Relaxed structures: I-42d CuPN2(101) on I4/mmm Ca4As2O(001)

2 cells of CuPN2(101) on 2 of Ca4As2O(001), with [010] along [010]; the film is strained by +2.2% and +1.8% in the plane and −1.3% along its normal. The learned potential PET-MAD placed the film on the substrate, for up to three pairs of terminations. DFT then relaxed up to 6 Å on each side of the interface, with the rest of the substrate held and the rest of the film rigid, and the same atoms of each slab alone.

The interface (12 As, 24 Ca, 20 Cu, 40 N, 6 O and 20 P atoms), relaxed in r2SCAN+rVV10:
122
Lattice="4.5304 0 0 0 9.0607 0 0 0 56" pbc="T T F"
Ca 0.002 0.004 7.362
Ca 0.002 4.535 7.362
As 2.263 2.263 7.767
As 2.263 6.793 7.767
O 4.53 4.529 9.832
O 4.53 9.06 9.832
Ca 2.263 0 9.879
Ca 4.527 2.265 9.882
Ca 2.263 4.531 9.879
Ca 4.527 6.795 9.882
As 2.265 2.265 11.98
As 2.265 6.795 11.98
Ca 0 0 12.509
Ca 0 4.53 12.509
Ca 2.265 2.265 14.925
Ca 2.265 6.795 14.925
As 0 0 15.454
As 0 4.53 15.454
Ca 2.265 0 17.557
Ca 0 2.265 17.557
O 2.265 2.265 17.557
Ca 2.265 4.53 17.557
Ca 0 6.795 17.557
O 2.265 6.795 17.557
As 0 0 19.659
As 0 4.53 19.659
Ca 2.265 2.265 20.188
Ca 2.265 6.795 20.188
Ca 0 0 22.604
Ca 0 4.53 22.604
As 2.265 2.265 23.133
As 2.265 6.795 23.133
O 0.005 0.007 24.922
Ca 2.276 4.536 25.141
Ca 0.001 2.22 25.217
O 0.006 4.536 25.209
Ca 4.526 6.854 25.212
Ca 2.27 0.004 25.272
As 2.261 2.193 27.293
As 2.216 6.863 27.311
Ca 0.119 4.589 27.685
Ca 0.17 8.874 28.694
Cu 2.401 3.296 29.28
Cu 2.861 6.349 29.505
N 3.762 4.616 29.744
N 3.544 7.788 30.809
N 1.231 3.234 30.931
P 2.279 8.943 30.946
P 0.051 4.388 31.087
N 3.051 1.28 31.518
N 0.797 5.814 31.54
P 2.338 2.683 31.994
P 0.081 7.227 31.958
N 1.234 8.408 32.222
N 3.5 3.865 32.284
Cu 0.047 0.953 32.822
Cu 2.34 5.516 32.834
N 1.544 2.379 33.43
N 3.806 6.937 33.404
Cu 0.087 3.787 33.949
Cu 2.333 8.327 33.913
N 3.446 0.895 34.675
N 1.178 5.431 34.678
P 2.307 2.098 34.845
P 0.038 6.632 34.834
N 3.036 3.517 35.315
N 0.77 8.047 35.315
P 0.046 0.404 35.781
P 2.312 4.934 35.781
N 1.171 1.616 35.949
N 3.436 6.146 35.949
Cu 0.06 3.248 36.72
Cu 2.325 7.778 36.72
N 3.826 0.125 37.217
N 1.561 4.656 37.217
Cu 2.325 1.543 37.715
Cu 0.06 6.073 37.715
N 3.436 3.165 38.485
N 1.171 7.696 38.485
P 2.313 4.378 38.654
P 0.048 8.909 38.654
N 0.77 1.27 39.114
N 3.036 5.8 39.114
P 0.046 2.687 39.58
P 2.312 7.217 39.58
N 1.171 3.899 39.748
N 3.436 8.429 39.748
Cu 2.325 1.001 40.518
Cu 0.06 5.531 40.518
N 3.826 2.409 41.016
N 1.561 6.939 41.016
Cu 2.325 3.826 41.514
Cu 0.06 8.356 41.514
N 1.171 0.918 42.283
N 3.436 5.448 42.283
P 0.048 2.131 42.452
P 2.313 6.662 42.452
N 0.77 3.553 42.912
N 3.036 8.083 42.912
P 2.304 0.436 43.395
P 0.038 4.967 43.393
N 3.441 1.643 43.552
N 1.175 6.172 43.558
Cu 2.326 3.272 44.302
Cu 0.04 7.823 44.317
N 1.545 0.132 44.806
N 3.792 4.652 44.792
Cu 0.077 1.541 45.331
Cu 2.322 6.059 45.404
N 1.204 3.152 45.982
N 3.468 7.648 45.988
P 0.055 4.363 46.248
P 2.34 8.839 46.26
N 3.106 1.208 46.69
N 0.787 5.762 46.659
P 2.3 2.646 47.211
N 3.426 3.868 47.302
P 0.037 7.142 47.294
N 1.2 8.362 47.314
Cu 0.298 0.986 47.881
N 1.616 2.3 48.601
Cu 0.082 3.31 48.707

The strained slab of I-42d CuPN2(101) alone (20 Cu, 40 N and 20 P atoms), relaxed in r2SCAN+rVV10:
80
Lattice="4.5304 0 0 0 9.0607 0 0 0 33.6" pbc="T T F"
Cu 2.287 3.755 7.12
N 3.834 4.706 7.313
Cu 2.549 6.071 7.97
N 1.175 3.188 8.587
N 3.461 7.74 8.584
P 2.299 8.944 8.634
P 0.029 4.386 8.698
N 3.047 1.275 9.227
N 0.831 5.834 9.181
P 0.061 7.247 9.643
P 2.322 2.673 9.656
N 3.479 3.878 9.916
N 1.188 8.446 9.911
Cu 0.024 0.937 10.544
Cu 2.326 5.488 10.582
N 1.541 2.397 11.108
N 3.817 6.908 11.099
Cu 0.059 3.798 11.595
Cu 2.316 8.293 11.595
N 3.448 0.889 12.351
N 1.181 5.418 12.365
P 2.306 2.098 12.52
P 0.045 6.622 12.525
N 3.042 3.511 13
N 0.777 8.041 13
P 0.053 0.398 13.466
P 2.318 4.928 13.466
N 1.178 1.61 13.634
N 3.443 6.14 13.634
Cu 0.067 3.242 14.404
Cu 2.332 7.772 14.404
N 3.833 0.119 14.902
N 1.568 4.65 14.902
Cu 2.332 1.537 15.4
Cu 0.067 6.067 15.4
N 3.443 3.159 16.169
N 1.177 7.689 16.169
P 2.32 4.372 16.338
P 0.054 8.903 16.338
N 0.777 1.263 16.798
N 3.042 5.794 16.798
P 0.053 2.681 17.264
P 2.318 7.211 17.264
N 1.178 3.893 17.432
N 3.443 8.423 17.432
Cu 2.332 0.995 18.202
Cu 0.067 5.525 18.202
N 3.833 2.402 18.7
N 1.568 6.933 18.7
Cu 2.332 3.82 19.198
Cu 0.067 8.35 19.198
N 1.177 0.912 19.967
N 3.443 5.442 19.967
P 0.054 2.125 20.136
P 2.32 6.655 20.136
N 0.777 3.546 20.596
N 3.042 8.077 20.596
P 2.311 0.43 21.079
P 0.045 4.961 21.078
N 3.448 1.637 21.236
N 1.182 6.166 21.243
Cu 2.333 3.266 21.987
Cu 0.047 7.816 22.001
N 1.552 0.126 22.49
N 3.799 4.646 22.477
Cu 0.084 1.535 23.015
Cu 2.329 6.052 23.088
N 1.211 3.146 23.666
N 3.475 7.642 23.672
P 0.062 4.357 23.932
P 2.347 8.832 23.944
N 0.794 5.756 24.343
N 3.113 1.202 24.374
P 2.307 2.639 24.895
N 3.433 3.862 24.986
P 0.044 7.136 24.978
N 1.206 8.356 24.998
Cu 0.305 0.98 25.565
N 1.623 2.294 26.285
Cu 0.088 3.304 26.391
